Relaxed structures: F-43m VFeSb(100) on Fm-3m NiO(100)

2 cells of VFeSb(100) on 2 of NiO(100), with [001] along [01-1]; the film is strained by +2.3% and +2.2% in the plane and −1.3% along its normal. The learned potential PET-MAD placed the film on the substrate, for up to three pairs of terminations. DFT then relaxed up to 6 Å on each side of the interface, with the rest of the substrate held and the rest of the film rigid, and the same atoms of each slab alone.

The strained slab of F-43m VFeSb(100) alone (16 Fe, 16 Sb and 16 V atoms), relaxed in r2SCAN+rVV10:
48
Lattice="0 5.8625 0 -5.8727 0 0 0 0 35.84" pbc="T T F"
Fe -4.236 4.5 6.995
Sb -0.167 0.17 7.858
Sb -2.704 2.696 7.857
V -5.639 3.094 8.203
V -3.134 5.602 8.155
Fe -4.395 1.473 9.429
Fe -1.396 4.341 9.426
V -2.899 2.909 10.778
V -5.83 5.835 10.778
Sb -5.841 2.9 10.903
Sb -2.889 5.844 10.869
Fe -1.429 1.44 12.255
Fe -4.365 4.372 12.255
V -5.833 2.906 13.671
Sb -2.897 2.906 13.671
Sb -5.833 5.837 13.671
V -2.897 5.837 13.671
Fe -4.365 1.44 15.087
Fe -1.429 4.372 15.087
Sb -5.833 2.906 16.504
V -2.897 2.906 16.504
V -5.833 5.837 16.504
Sb -2.897 5.837 16.504
Fe -1.429 1.44 17.92
Fe -4.365 4.372 17.92
V -5.833 2.906 19.336
Sb -2.897 2.906 19.336
Sb -5.833 5.837 19.336
V -2.897 5.837 19.336
Fe -4.365 1.44 20.753
Fe -1.429 4.372 20.753
Sb -5.833 2.906 22.169
V -2.897 2.906 22.169
V -5.833 5.837 22.169
Sb -2.897 5.837 22.169
Fe -1.429 1.44 23.585
Fe -4.365 4.372 23.585
Sb -2.893 2.908 24.963
Sb -5.833 5.842 24.964
V -5.828 2.911 25.055
V -2.895 5.842 25.054
Fe -4.364 1.446 26.416
Fe -1.428 4.376 26.416
V -0.178 0.193 27.662
V -2.68 2.696 27.659
Sb -5.631 3.118 27.989
Sb -3.103 5.637 27.988
Fe -1.426 1.445 28.9
